Relaxed structures from a DFT study of interstitial Cu at the prismatic stacking fault on (11-20) in ZnO (P63mc)

They can include metastable forms and reference structures, such as a clean host or a free molecule. Learned potentials proposed many of the starting structures, and made any amorphous part.

A guest at one site (CuO120Zn120, charge +1), relaxed in r2SCAN:
241
Lattice="10.4233 0 0 0 11.2085 0 -2.6058 0 24.4823" pbc="T T T"
Zn 0.019 0.93 0.707
O 3.255 0.928 0.703
Zn 5.232 0.93 0.705
O 8.466 0.929 0.695
O 0.65 4.672 0.703
Zn 2.626 4.669 0.706
O 5.86 4.67 0.697
Zn 7.836 4.669 0.701
Zn 0.019 6.536 0.704
O 3.255 6.534 0.697
Zn 5.231 6.536 0.701
O 8.466 6.534 0.692
O 0.649 10.274 0.697
Zn 2.626 10.271 0.704
O 5.861 10.273 0.695
Zn 7.837 10.271 0.699
O 0.651 1.868 2.313
Zn 2.628 1.866 2.319
O 5.863 1.867 2.313
Zn 7.839 1.866 2.312
Zn 0.022 3.733 2.319
O 3.257 3.731 2.315
Zn 5.234 3.733 2.315
O 8.468 3.731 2.309
O 0.652 7.472 2.313
Zn 2.628 7.47 2.315
O 5.863 7.471 2.311
Zn 7.839 7.47 2.311
Zn 0.022 9.337 2.314
O 3.258 9.335 2.313
Zn 5.234 9.337 2.314
O 8.469 9.335 2.308
Zn 0.022 0.928 3.925
O 3.258 0.929 3.93
Zn 5.234 0.929 3.927
O 8.469 0.929 3.925
O 0.652 4.669 3.93
Zn 2.629 4.669 3.928
O 5.863 4.668 3.929
Zn 7.839 4.669 3.922
Zn 0.022 6.534 3.925
O 3.257 6.535 3.929
Zn 5.234 6.534 3.925
O 8.469 6.534 3.923
O 0.652 10.272 3.926
Zn 2.629 10.272 3.927
O 5.863 10.272 3.928
Zn 7.839 10.272 3.921
O 0.651 1.864 5.54
Zn 2.627 1.869 5.539
O 5.861 1.864 5.544
Zn 7.838 1.869 5.534
Zn 0.021 3.729 5.538
O 3.256 3.734 5.545
Zn 5.232 3.73 5.539
O 8.467 3.733 5.538
O 0.65 7.468 5.543
Zn 2.626 7.473 5.539
O 5.861 7.468 5.544
Zn 7.838 7.473 5.533
Zn 0.021 9.333 5.535
O 3.256 9.338 5.544
Zn 5.232 9.334 5.539
O 8.467 9.338 5.539
Zn 0.016 0.92 7.14
Zn 5.228 0.922 7.147
Zn 2.62 4.677 7.147
Zn 7.831 4.676 7.137
Zn 0.016 6.52 7.142
Zn 5.225 6.523 7.145
Zn 2.623 10.284 7.146
Zn 7.832 10.286 7.137
O 3.254 0.938 7.159
O 8.465 0.939 7.154
O 0.646 4.658 7.159
O 5.857 4.66 7.161
O 3.252 6.54 7.159
O 8.464 6.538 7.151
O 0.648 10.266 7.153
O 5.858 10.267 7.159
O 0.653 1.858 8.761
Zn 2.628 1.876 8.773
O 5.863 1.858 8.771
Zn 7.837 1.876 8.768
Zn 0.019 3.722 8.773
O 3.254 3.743 8.772
Zn 5.228 3.722 8.775
O 8.467 3.741 8.761
O 0.652 7.456 8.763
Zn 2.627 7.479 8.772
O 5.861 7.463 8.767
Zn 7.834 7.483 8.755
Zn 0.022 9.319 8.759
O 3.258 9.343 8.766
Zn 5.231 9.329 8.772
O 8.471 9.343 8.754
Zn 0.031 0.942 10.331
Zn 7.839 4.66 10.326
Zn 7.851 10.221 10.344
O 3.278 0.982 10.369
Zn 5.244 0.954 10.354
O 8.487 0.977 10.362
O 0.658 4.614 10.374
Zn 2.625 4.645 10.351
O 5.873 4.612 10.378
Zn 0.029 6.574 10.354
O 3.271 6.6 10.38
Zn 5.24 6.578 10.357
O 8.48 6.611 10.365
O 0.667 10.196 10.366
Zn 2.637 10.231 10.356
O 5.881 10.207 10.38
Zn 7.824 0.933 12.203
O 0.678 0.97 12.205
Zn 2.652 0.958 12.225
O 5.864 0.991 12.245
Zn 0.037 4.643 12.235
O 3.234 4.613 12.24
O 8.489 4.625 12.204
Zn 5.189 4.651 12.219
O 0.651 6.604 12.239
Zn 2.62 6.584 12.235
O 5.87 6.594 12.242
Zn 7.839 6.598 12.215
Zn 0.023 10.216 12.218
O 3.267 10.206 12.238
Zn 5.234 10.225 12.235
O 8.475 10.198 12.23
Zn 7.692 3.785 13.683
Zn 0.085 1.842 13.77
O 8.43 1.821 13.823
Zn 5.18 1.86 13.823
Zn 2.612 3.731 13.834
O 5.777 3.746 13.846
O 8.447 7.45 13.841
Zn -0.001 7.497 13.819
O 3.237 7.466 13.844
Zn 5.209 7.48 13.825
Zn 2.597 9.331 13.823
Zn 7.814 9.311 13.81
O 0.622 9.362 13.845
O 3.207 1.853 13.852
O 0.623 3.752 13.854
O 5.841 9.35 13.854
Zn 7.682 0.757 15.482
O 0.606 0.945 15.473
Zn 2.597 0.914 15.475
O 5.764 0.928 15.472
Cu -1.43 2.809 15.477
O 3.196 4.669 15.472
Zn 5.171 4.696 15.474
O 8.42 4.704 15.473
Zn 0.082 4.767 15.476
O 5.818 6.549 15.468
O 0.634 6.605 15.469
Zn 2.617 6.557 15.471
Zn 7.787 6.579 15.47
Zn 5.158 10.243 15.471
O 8.438 10.207 15.468
Zn -0.006 10.276 15.471
O 3.195 10.254 15.468
O 8.419 1.83 17.124
O 3.191 1.857 17.097
Zn 5.167 1.859 17.109
O 0.611 3.745 17.095
Zn 2.603 3.737 17.103
O 5.765 3.743 17.098
Zn -0.012 7.492 17.109
O 3.224 7.471 17.096
Zn 5.199 7.475 17.102
O 8.433 7.454 17.098
Zn 2.586 9.335 17.103
O 5.828 9.344 17.085
Zn 7.803 9.315 17.117
O 0.609 9.358 17.095
Zn 0.086 1.831 17.172
Zn 7.684 3.81 17.24
Zn 2.62 0.917 18.745
O 5.824 0.934 18.709
Zn 0.001 4.677 18.733
O 3.201 4.67 18.718
O 0.614 6.544 18.709
Zn 2.591 6.546 18.721
O 5.832 6.537 18.709
Zn 7.807 6.558 18.742
O -1.987 10.261 18.716
Zn -0.01 10.256 18.737
O 3.23 10.262 18.711
Zn 5.205 10.265 18.719
O 0.636 0.912 18.761
Zn 7.794 0.903 18.771
O -1.98 4.685 18.758
Zn 5.165 4.688 18.751
O -1.981 1.867 20.34
O 3.236 1.869 20.338
Zn 5.211 1.869 20.347
O 0.62 3.733 20.334
O 5.838 3.736 20.326
O -1.974 7.474 20.342
Zn 0.003 7.468 20.349
O 3.234 7.467 20.328
Zn 5.21 7.474 20.342
O 0.631 9.332 20.338
Zn 2.608 9.334 20.344
O 5.841 9.339 20.326
Zn -0.004 1.869 20.371
Zn 2.596 3.731 20.351
Zn 7.813 3.731 20.381
Zn 7.816 9.336 20.355
O 5.849 0.931 21.945
O 3.241 4.668 21.948
O 0.638 6.533 21.949
O 5.847 6.535 21.942
O 3.243 10.273 21.945
O 0.638 0.928 21.961
Zn 2.614 0.929 21.965
Zn 7.824 0.929 21.974
O -1.968 4.673 21.965
Zn 0.009 4.67 21.967
Zn 5.216 4.67 21.962
Zn 2.615 6.535 21.958
Zn 7.823 6.538 21.967
O -1.967 10.276 21.95
Zn 0.011 10.27 21.963
Zn 5.219 10.272 21.955
O -1.962 1.869 23.569
Zn 0.015 1.866 23.583
O 3.25 1.867 23.566
Zn 5.225 1.865 23.572
O 0.644 3.731 23.567
Zn 2.621 3.733 23.575
O 5.854 3.731 23.561
Zn 7.83 3.733 23.586
O -1.961 7.473 23.567
Zn 0.016 7.47 23.574
O 3.25 7.471 23.561
Zn 5.226 7.471 23.569
O 0.645 9.335 23.566
Zn 2.621 9.337 23.571
O 5.856 9.337 23.558
Zn 7.832 9.338 23.575

A guest at one site (CuO120Zn120, charge +1), relaxed in r2SCAN:
241
Lattice="10.4233 0 0 0 11.2085 0 -2.6058 0 24.4823" pbc="T T T"
Zn 0.024 0.932 0.704
O 3.258 0.931 0.704
Zn 5.235 0.933 0.699
O 8.47 0.93 0.695
O 0.652 4.673 0.701
Zn 2.63 4.671 0.701
O 5.863 4.673 0.699
Zn 7.84 4.672 0.695
Zn 0.023 6.538 0.708
O 3.258 6.538 0.709
Zn 5.235 6.54 0.706
O 8.469 6.538 0.706
O 0.653 10.274 0.709
Zn 2.63 10.273 0.707
O 5.863 10.275 0.705
Zn 7.841 10.273 0.704
O 0.651 1.871 2.318
Zn 2.628 1.871 2.314
O 5.862 1.873 2.314
Zn 7.839 1.871 2.302
Zn 0.022 3.737 2.312
O 3.256 3.738 2.32
Zn 5.232 3.74 2.312
O 8.468 3.737 2.312
O 0.65 7.474 2.325
Zn 2.628 7.475 2.321
O 5.862 7.476 2.325
Zn 7.839 7.474 2.319
Zn 0.022 9.34 2.321
O 3.257 9.341 2.326
Zn 5.234 9.343 2.321
O 8.468 9.34 2.323
Zn 0.02 0.933 3.924
O 3.253 0.937 3.935
Zn 5.229 0.937 3.921
O 8.467 0.933 3.918
O 0.646 4.674 3.931
Zn 2.623 4.677 3.927
O 5.856 4.679 3.932
Zn 7.833 4.678 3.914
Zn 0.018 6.539 3.934
O 3.251 6.544 3.946
Zn 5.229 6.545 3.937
O 8.463 6.544 3.946
O 0.647 10.275 3.942
Zn 2.625 10.278 3.935
O 5.859 10.279 3.943
Zn 7.837 10.277 3.932
O 0.644 1.869 5.548
Zn 2.621 1.878 5.539
O 5.851 1.879 5.543
Zn 7.828 1.88 5.51
Zn 0.012 3.734 5.535
Zn 5.22 3.746 5.538
O 8.457 3.746 5.541
Zn 7.827 7.482 5.55
Zn 0.014 9.337 5.547
O 3.243 3.747 5.556
O 0.64 7.47 5.563
Zn 2.618 7.482 5.551
O 5.851 7.481 5.564
O 3.247 9.348 5.562
Zn 5.224 9.348 5.552
O 8.46 9.345 5.56
Zn 0.017 0.91 7.139
Zn 5.214 0.93 7.136
O 8.464 0.928 7.118
Zn 2.605 4.698 7.149
Zn 7.811 4.709 7.119
O 3.24 0.943 7.167
O 0.63 4.671 7.159
O 5.838 4.692 7.16
Zn -0.002 6.533 7.16
O 3.235 6.563 7.189
Zn 5.211 6.558 7.172
O 8.445 6.572 7.198
O 0.639 10.255 7.179
Zn 2.615 10.284 7.168
O 5.849 10.275 7.183
Zn 7.824 10.276 7.163
O 5.864 1.89 8.746
Zn 7.839 1.9 8.676
O 8.439 3.772 8.743
O 0.621 1.852 8.771
Zn 2.592 1.892 8.762
Zn -0.01 3.717 8.753
Zn 5.206 3.746 8.76
O 3.235 3.753 8.771
O 0.607 7.461 8.806
Zn 2.589 7.5 8.794
O 5.855 7.48 8.815
Zn 7.831 7.516 8.807
Zn -0.005 9.337 8.796
O 3.26 9.351 8.795
Zn 5.236 9.353 8.81
O 8.442 9.383 8.825
Zn 5.18 1.015 10.321
O 8.487 1.054 10.335
Zn 7.777 4.706 10.306
Zn 0.054 0.968 10.389
O 3.231 1.025 10.38
O 0.648 4.573 10.364
Zn 2.624 4.618 10.376
O 5.823 4.635 10.384
Zn 0.056 6.532 10.389
O 3.193 6.602 10.41
Zn 5.148 6.583 10.368
O 8.474 6.57 10.438
O 0.7 10.22 10.374
Zn 2.676 10.261 10.388
O 5.86 10.295 10.404
Zn 7.822 10.358 10.404
Zn 7.663 2.115 11.751
O 8.425 3.925 12.032
O 5.929 1.257 12.144
Zn -0.038 4.47 12.188
O 5.848 6.653 12.232
Zn 7.756 6.937 12.152
O 8.543 9.81 12.174
Zn 0.127 10.135 12.221
O 0.669 0.967 12.262
Zn 2.641 0.998 12.264
O 3.257 4.598 12.253
Zn 5.224 4.662 12.264
O 0.57 6.47 12.284
Zn 2.555 6.523 12.284
O 3.323 10.265 12.27
Zn 5.303 10.349 12.271
Cu 8.416 0.222 13.045
Zn 5.231 1.91 13.848
O 3.205 7.451 13.849
Zn 5.168 7.496 13.85
Zn 2.644 9.342 13.84
Zn 0.046 1.846 13.883
O 3.254 1.868 13.874
O 0.606 3.725 13.85
Zn 2.594 3.728 13.853
O 5.86 3.795 13.869
Zn 7.822 3.762 13.919
Zn 0.005 7.433 13.863
O 8.436 7.364 13.872
O 0.658 9.296 13.866
O 5.837 9.375 13.854
O 8.45 1.83 13.954
Zn 7.789 9.211 13.978
O 0.642 0.911 15.496
Zn 2.621 0.918 15.494
O 5.817 0.95 15.468
O 8.46 4.646 15.49
Zn 0.023 4.666 15.493
O 3.212 4.661 15.475
Zn 5.181 4.696 15.5
O 0.62 6.532 15.494
Zn 2.595 6.533 15.497
Zn 7.781 6.491 15.527
O 5.814 6.566 15.466
O 8.454 10.216 15.527
Zn 0.02 10.252 15.487
O 3.23 10.255 15.482
Zn 5.196 10.287 15.506
Zn 7.776 0.879 15.592
Zn 0.01 1.85 17.116
O 3.234 1.861 17.101
Zn 5.205 1.879 17.113
O 8.451 1.85 17.132
O 0.626 3.72 17.096
Zn 2.604 3.727 17.11
O 5.844 3.744 17.085
Zn 7.819 3.713 17.128
O 8.442 7.44 17.103
Zn -0.001 7.461 17.119
O 3.232 7.464 17.098
Zn 5.205 7.478 17.115
O 0.627 9.326 17.104
Zn 2.604 9.33 17.113
O 5.843 9.344 17.098
Zn 7.817 9.302 17.165
O 0.638 0.923 18.724
Zn 2.614 0.926 18.73
O 5.848 0.933 18.709
O -1.968 4.657 18.719
Zn 0.011 4.659 18.727
O 3.242 4.664 18.712
Zn 5.219 4.668 18.725
O 0.635 6.526 18.722
Zn 2.612 6.53 18.729
O 5.847 6.536 18.713
Zn 7.824 6.52 18.744
O -1.966 10.264 18.74
Zn 0.013 10.265 18.733
O 3.241 10.267 18.716
Zn 5.216 10.274 18.732
Zn 7.824 0.919 18.761
O -1.96 1.865 20.35
Zn 0.018 1.862 20.348
O 3.25 1.864 20.333
Zn 5.226 1.865 20.341
O 0.644 3.728 20.334
Zn 2.622 3.731 20.341
O 5.855 3.732 20.328
O -1.962 7.464 20.339
Zn 0.016 7.464 20.347
O 3.248 7.467 20.333
Zn 5.225 7.468 20.343
O 0.644 9.331 20.34
Zn 2.621 9.334 20.345
O 5.854 9.336 20.334
Zn 7.833 3.729 20.35
Zn 7.831 9.329 20.364
O 5.86 0.929 21.947
O 3.254 4.668 21.948
O 0.65 0.927 21.955
Zn 2.626 0.93 21.957
Zn 7.837 0.928 21.969
O -1.956 4.668 21.952
Zn 0.021 4.666 21.957
Zn 5.231 4.668 21.953
O 0.649 6.532 21.956
Zn 2.626 6.535 21.959
O 5.86 6.534 21.951
Zn 7.837 6.533 21.965
O -1.956 10.271 21.962
Zn 0.022 10.269 21.961
O 3.254 10.271 21.952
Zn 5.23 10.27 21.959
O -1.953 1.869 23.573
Zn 0.024 1.866 23.572
O 3.257 1.868 23.565
Zn 5.234 1.867 23.565
O 0.652 3.733 23.569
Zn 2.629 3.735 23.569
O 5.863 3.733 23.563
Zn 7.841 3.734 23.573
O -1.954 7.471 23.573
Zn 0.024 7.47 23.575
O 3.257 7.471 23.569
Zn 5.234 7.47 23.572
O 0.652 9.336 23.574
Zn 2.629 9.338 23.574
O 5.863 9.336 23.57
Zn 7.84 9.337 23.581

A guest at one site (CuO120Zn120, charge +1), relaxed in r2SCAN:
241
Lattice="10.4233 0 0 0 11.2085 0 -2.6058 0 24.4823" pbc="T T T"
Zn 0.019 0.923 0.67
O 3.254 0.922 0.68
Zn 5.231 0.924 0.678
O 8.465 0.924 0.684
O 0.649 4.661 0.673
Zn 2.627 4.658 0.676
O 5.859 4.661 0.685
Zn 7.836 4.66 0.676
Zn 0.019 6.526 0.667
O 3.255 6.524 0.683
Zn 5.232 6.528 0.68
O 8.465 6.527 0.687
O 0.649 10.267 0.683
Zn 2.626 10.264 0.681
O 5.86 10.266 0.689
Zn 7.837 10.265 0.681
O 0.643 1.854 2.296
Zn 2.622 1.854 2.289
O 5.854 1.857 2.304
Zn 7.83 1.858 2.292
Zn 0.013 3.719 2.271
O 3.249 3.72 2.297
Zn 5.226 3.723 2.292
O 8.459 3.725 2.301
O 0.645 7.463 2.286
Zn 2.623 7.46 2.29
O 5.855 7.462 2.303
Zn 7.831 7.463 2.293
Zn 0.015 9.327 2.285
O 3.25 9.326 2.303
Zn 5.227 9.329 2.295
O 8.46 9.33 2.307
Zn 0.006 0.91 3.891
O 3.24 0.916 3.914
Zn 5.218 0.92 3.907
O 8.452 0.925 3.923
O 0.639 4.653 3.896
Zn 2.618 4.654 3.904
O 5.847 4.657 3.92
Zn 7.822 4.664 3.903
Zn 0.006 6.517 3.875
O 3.243 6.521 3.913
Zn 5.22 6.524 3.906
O 8.453 6.531 3.925
O 0.638 10.255 3.917
Zn 2.616 10.257 3.91
O 5.848 10.262 3.924
Zn 7.824 10.266 3.91
O 0.624 1.83 5.533
Zn 2.605 1.851 5.517
O 5.837 1.854 5.538
Zn 7.811 1.868 5.52
Zn -0.001 3.692 5.47
O 3.233 3.716 5.532
Zn 5.209 3.72 5.523
O 8.448 3.733 5.537
O 0.633 7.449 5.504
Zn 2.615 7.448 5.521
O 5.839 7.46 5.535
Zn 7.81 7.477 5.522
Zn 0.001 9.311 5.507
O 3.232 9.318 5.54
Zn 5.21 9.325 5.526
O 8.449 9.342 5.55
Zn -0.042 6.477 7.043
Zn -0.037 0.88 7.108
O 3.225 0.921 7.142
Zn 5.2 0.922 7.139
O 0.636 4.606 7.109
Zn 2.626 4.642 7.15
Zn 7.802 4.677 7.129
O 3.247 6.509 7.141
Zn 5.227 6.516 7.142
O 0.642 10.244 7.146
Zn 2.628 10.265 7.143
Zn 7.787 10.294 7.135
O 8.42 0.955 7.169
O 5.835 4.645 7.154
O 8.423 6.548 7.168
O 5.817 10.259 7.161
Zn -0.03 3.6 8.658
O 0.632 7.427 8.682
Zn 0.004 9.359 8.716
O 0.618 1.754 8.763
Zn 2.61 1.823 8.773
O 5.811 1.84 8.787
Zn 7.774 1.886 8.786
O 3.264 3.686 8.771
Zn 5.249 3.731 8.796
O 8.442 3.765 8.781
Zn 2.652 7.444 8.754
O 5.86 7.466 8.762
Zn 7.836 7.508 8.787
O 3.211 9.323 8.786
Zn 5.2 9.326 8.783
O 8.466 9.393 8.766
Cu 0.598 5.819 9.59
O 3.176 0.859 10.352
Zn 5.16 0.912 10.352
O 8.454 1.043 10.404
Zn 2.732 4.525 10.416
O 5.928 4.655 10.366
Zn 7.908 4.739 10.364
O 3.274 6.565 10.374
Zn 5.247 6.596 10.372
Zn 2.568 10.068 10.449
O 5.862 10.196 10.383
Zn 7.83 10.26 10.372
Zn -0.062 1.327 10.483
O 0.726 4.199 10.461
O 8.534 6.855 10.491
O 0.607 9.523 10.604
Zn -0.155 7.713 10.885
Zn 2.662 0.922 12.247
O 0.656 0.96 12.198
O 5.798 0.991 12.226
Zn 0.004 4.747 12.231
Zn 5.281 4.65 12.249
O 8.466 4.685 12.232
Zn 2.66 6.566 12.248
Zn 7.753 0.972 12.267
O 3.305 4.61 12.263
O 5.836 6.623 12.256
Zn 7.785 6.613 12.314
O 0.669 6.652 12.3
O 3.253 10.171 12.272
Zn 5.229 10.216 12.26
O 8.428 10.233 12.251
Zn -0.041 10.304 12.33
Zn 0.013 1.906 13.829
O 3.213 1.85 13.831
Zn 5.194 1.89 13.842
O 8.461 1.87 13.82
Zn 2.6 3.727 13.841
O 5.865 3.741 13.841
Zn 7.841 3.742 13.825
O 0.624 3.772 13.81
O 3.226 7.45 13.865
Zn 5.197 7.49 13.875
O 8.469 7.489 13.889
Zn 2.595 9.315 13.884
Zn 7.811 9.344 13.875
O 0.621 9.37 13.892
O 5.84 9.351 13.865
Zn 0.021 7.499 13.959
O 0.627 0.961 15.437
O 5.84 0.953 15.447
Zn 2.604 0.922 15.477
Zn 7.816 0.947 15.463
O 3.244 4.645 15.458
Zn 0.006 4.666 15.472
Zn 5.22 4.673 15.468
O 8.454 4.665 15.451
O 0.646 6.526 15.517
Zn 2.622 6.509 15.498
O 5.845 6.541 15.47
Zn 7.819 6.528 15.499
Zn -0.007 10.307 15.516
O 3.235 10.269 15.478
Zn 5.21 10.296 15.487
O 8.443 10.29 15.475
Zn 0.009 1.872 17.085
O 3.245 1.859 17.075
Zn 5.223 1.872 17.086
O 8.456 1.87 17.07
O 0.642 3.734 17.076
Zn 2.62 3.727 17.091
O 5.852 3.738 17.074
Zn 7.829 3.737 17.082
Zn 0.01 7.478 17.126
O 3.249 7.467 17.09
Zn 5.226 7.476 17.098
O 8.457 7.477 17.091
O 0.639 9.344 17.095
Zn 2.618 9.332 17.102
O 5.848 9.345 17.081
Zn 7.825 9.344 17.096
O 0.645 0.934 18.689
Zn 2.623 0.929 18.703
O 5.856 0.933 18.691
Zn 7.833 0.935 18.697
O -1.959 4.669 18.691
Zn 0.019 4.666 18.703
O 3.252 4.664 18.696
Zn 5.23 4.668 18.702
O 0.649 6.531 18.717
Zn 2.626 6.531 18.714
O 5.857 6.535 18.702
Zn 7.834 6.535 18.713
O -1.962 10.277 18.703
Zn 0.015 10.277 18.721
O 3.251 10.272 18.706
Zn 5.228 10.275 18.71
O -1.956 1.866 20.309
Zn 0.021 1.864 20.316
O 3.255 1.864 20.313
Zn 5.233 1.864 20.316
O 0.65 3.729 20.312
Zn 2.627 3.73 20.318
O 5.861 3.731 20.311
Zn 7.839 3.732 20.311
O -1.956 7.472 20.319
Zn 0.021 7.469 20.333
O 3.256 7.469 20.322
Zn 5.233 7.469 20.324
O 0.65 9.335 20.322
Zn 2.627 9.335 20.326
O 5.86 9.336 20.317
Zn 7.837 9.338 20.321
O 0.651 0.927 21.927
Zn 2.629 0.928 21.932
O 5.862 0.928 21.929
Zn 7.84 0.929 21.926
O -1.954 4.665 21.925
Zn 0.024 4.662 21.931
O 3.257 4.664 21.932
Zn 5.235 4.663 21.931
O 0.653 6.528 21.939
Zn 2.63 6.53 21.937
O 5.863 6.53 21.935
Zn 7.839 6.531 21.932
O -1.955 10.272 21.934
Zn 0.022 10.27 21.94
O 3.257 10.27 21.938
Zn 5.234 10.269 21.936
O -1.955 1.861 23.544
Zn 0.023 1.859 23.544
O 3.256 1.861 23.55
Zn 5.234 1.86 23.546
O 0.651 3.725 23.546
Zn 2.628 3.727 23.546
O 5.862 3.727 23.547
Zn 7.839 3.727 23.536
O -1.954 7.468 23.545
Zn 5.234 7.465 23.549
Zn 7.84 9.333 23.545
Zn 0.023 7.464 23.55
O 3.257 7.466 23.553
O 0.651 9.33 23.552
Zn 2.629 9.332 23.55
O 5.862 9.332 23.552

A guest at one site (CuO120Zn120, charge +1), relaxed in r2SCAN:
241
Lattice="10.4233 0 0 0 11.2085 0 -2.6058 0 24.4823" pbc="T T T"
Zn 0.016 0.93 0.675
O 3.252 0.929 0.686
Zn 5.229 0.931 0.684
O 8.462 0.93 0.69
O 0.646 4.671 0.68
Zn 2.623 4.668 0.683
O 5.857 4.67 0.688
Zn 7.834 4.669 0.676
Zn 0.016 6.536 0.675
O 3.251 6.534 0.685
Zn 5.228 6.536 0.68
O 8.462 6.536 0.682
O 0.645 10.273 0.684
Zn 2.623 10.271 0.682
O 5.857 10.272 0.689
Zn 7.834 10.272 0.683
O 0.642 1.865 2.296
Zn 2.62 1.864 2.294
O 5.853 1.865 2.308
Zn 7.829 1.864 2.3
Zn 0.012 3.731 2.283
O 3.247 3.73 2.303
Zn 5.224 3.731 2.293
O 8.458 3.731 2.296
O 0.639 7.47 2.298
Zn 2.617 7.469 2.293
O 5.851 7.47 2.304
Zn 7.827 7.473 2.288
Zn 0.011 9.336 2.291
O 3.246 9.335 2.304
Zn 5.223 9.337 2.297
O 8.456 9.339 2.309
Zn 0.004 0.924 3.893
O 3.242 0.928 3.918
Zn 5.219 0.929 3.914
O 8.451 0.934 3.932
O 0.635 4.667 3.907
Zn 2.612 4.665 3.909
O 5.844 4.666 3.922
Zn 7.82 4.671 3.895
Zn 0.003 6.531 3.899
O 3.237 6.532 3.918
Zn 5.214 6.533 3.907
O 8.448 6.538 3.916
O 0.633 10.268 3.919
Zn 2.612 10.27 3.909
O 5.845 10.27 3.926
Zn 7.821 10.276 3.914
O 0.624 1.854 5.525
Zn 2.604 1.856 5.524
O 5.847 1.858 5.546
Zn 7.822 1.867 5.541
Zn -0.002 3.72 5.495
O 3.228 3.724 5.538
Zn 5.205 3.72 5.518
O 8.445 3.735 5.523
O 0.621 7.462 5.531
Zn 2.599 7.471 5.518
O 5.831 7.467 5.538
Zn 7.806 7.49 5.505
Zn -0.005 9.326 5.516
O 3.229 9.336 5.539
Zn 5.205 9.335 5.528
O 8.44 9.354 5.554
Zn -0.011 0.885 7.102
O 3.246 0.919 7.142
Zn 5.22 0.915 7.145
O 0.635 4.668 7.12
Zn 2.615 4.674 7.136
Zn 7.77 4.702 7.086
Zn -0.025 6.523 7.119
O 3.214 6.542 7.15
Zn 5.186 6.529 7.134
O 8.425 6.56 7.136
Zn 2.595 10.269 7.142
O 8.435 0.944 7.196
O 5.799 4.656 7.156
O 0.616 10.231 7.162
O 5.831 10.254 7.166
Zn 7.801 10.288 7.156
Zn -0.004 3.692 8.648
O 0.664 1.83 8.696
O 8.425 3.804 8.71
Zn 7.788 7.472 8.742
Zn 2.637 1.854 8.753
O 5.85 1.852 8.785
Zn 7.818 1.907 8.791
O 3.195 3.742 8.792
Zn 5.181 3.718 8.776
O 0.594 7.403 8.785
Zn 2.575 7.453 8.769
O 5.817 7.452 8.774
Zn -0.001 9.283 8.767
O 3.213 9.319 8.771
Zn 5.185 9.32 8.769
O 8.438 9.357 8.799
Zn 0.16 0.875 10.307
Zn 7.765 4.717 10.312
O 3.248 0.965 10.37
Zn 5.22 0.958 10.372
Zn 2.545 4.571 10.409
O 5.824 4.605 10.378
Zn -0.038 6.534 10.382
O 3.189 6.538 10.363
Zn 5.163 6.555 10.355
O 8.423 6.638 10.385
O 0.645 10.164 10.377
Zn 2.634 10.203 10.378
O 5.853 10.19 10.385
O 8.629 1.421 10.533
O 0.508 4.466 10.47
Zn 7.773 9.985 10.457
Cu -0.816 3.037 10.943
O 5.851 0.98 12.239
O 0.65 6.646 12.228
Zn 2.641 6.58 12.25
O 5.809 6.604 12.227
O 3.247 10.19 12.243
O 8.465 10.238 12.209
O 0.687 0.962 12.25
Zn 2.653 0.954 12.263
Zn 7.806 0.964 12.266
O 3.214 4.596 12.253
Zn 5.192 4.633 12.255
O 8.463 4.637 12.252
Zn 7.77 6.587 12.259
Zn 0.031 10.247 12.266
Zn 5.205 10.24 12.268
Zn 0.017 4.813 12.496
Zn 0.007 1.872 13.833
O 5.834 3.75 13.843
O 8.44 7.475 13.832
O 5.849 9.349 13.848
O 3.251 1.85 13.856
Zn 5.223 1.877 13.852
O 8.452 1.864 13.859
O 0.644 3.74 13.933
Zn 2.621 3.711 13.878
Zn 7.806 3.725 13.859
Zn -0.009 7.511 13.867
O 3.222 7.46 13.852
Zn 5.199 7.486 13.851
Zn 2.601 9.33 13.859
Zn 7.818 9.345 13.851
O 0.622 9.36 13.86
Zn 2.605 0.922 15.483
O 5.847 0.942 15.464
Zn 7.822 0.933 15.488
O 0.631 0.95 15.463
O 3.24 4.665 15.479
Zn 5.214 4.684 15.482
O 8.44 4.671 15.466
O 0.62 6.547 15.458
Zn 2.599 6.523 15.484
Zn 7.813 6.537 15.474
O 5.839 6.551 15.456
Zn 0.001 10.3 15.493
O 3.237 10.265 15.464
Zn 5.212 10.288 15.48
O 8.449 10.273 15.454
Zn -0.012 4.682 15.551
Zn 0.012 1.87 17.097
O 3.244 1.863 17.082
Zn 5.22 1.871 17.092
O 8.457 1.872 17.086
O 0.643 3.734 17.119
Zn 2.621 3.73 17.106
O 5.847 3.739 17.08
Zn 7.822 3.735 17.099
Zn 0.007 7.481 17.096
O 3.238 7.469 17.079
Zn 5.217 7.477 17.089
O 8.453 7.475 17.072
O 0.637 9.345 17.081
Zn 2.615 9.337 17.095
O 5.848 9.344 17.077
Zn 7.824 9.341 17.088
O 0.644 0.932 18.703
Zn 2.621 0.931 18.71
O 5.854 0.934 18.698
Zn 7.832 0.934 18.71
O -1.965 4.675 18.701
Zn 0.011 4.676 18.734
O 3.251 4.672 18.708
Zn 5.227 4.673 18.709
O 0.641 6.542 18.698
Zn 2.62 6.537 18.709
O 5.853 6.541 18.693
Zn 7.83 6.542 18.702
O -1.964 10.275 18.694
Zn 0.014 10.275 18.711
O 3.249 10.273 18.7
Zn 5.226 10.276 18.706
O -1.959 1.87 20.317
Zn 0.019 1.867 20.325
O 3.253 1.868 20.318
Zn 5.23 1.868 20.322
O 0.648 3.733 20.33
Zn 2.625 3.734 20.328
O 5.858 3.735 20.315
Zn 7.835 3.736 20.322
O -1.96 7.475 20.312
Zn 0.018 7.474 20.324
O 3.252 7.473 20.317
Zn 5.229 7.473 20.319
O 0.647 9.339 20.318
Zn 2.624 9.34 20.323
O 5.858 9.34 20.315
Zn 7.835 9.341 20.318
O 0.649 0.93 21.936
Zn 2.626 0.932 21.938
O 5.86 0.932 21.934
Zn 7.837 0.933 21.934
O -1.958 4.673 21.933
Zn 0.019 4.67 21.945
O 3.255 4.671 21.938
Zn 5.232 4.67 21.934
O 0.648 6.537 21.933
Zn 2.626 6.538 21.936
O 5.86 6.537 21.93
Zn 7.837 6.539 21.931
O -1.958 10.275 21.931
Zn 0.02 10.273 21.937
O 3.254 10.274 21.935
Zn 5.232 10.273 21.935
O -1.958 1.868 23.549
O 5.86 3.732 23.548
Zn 7.837 3.734 23.545
O -1.958 7.473 23.547
Zn 0.019 7.471 23.549
Zn 5.231 7.472 23.546
Zn 7.837 9.339 23.546
Zn 0.02 1.865 23.551
O 3.254 1.867 23.554
Zn 5.231 1.865 23.551
O 0.649 3.731 23.555
Zn 2.626 3.734 23.551
O 3.253 7.473 23.551
O 0.648 9.337 23.552
Zn 2.625 9.339 23.551
O 5.859 9.338 23.552
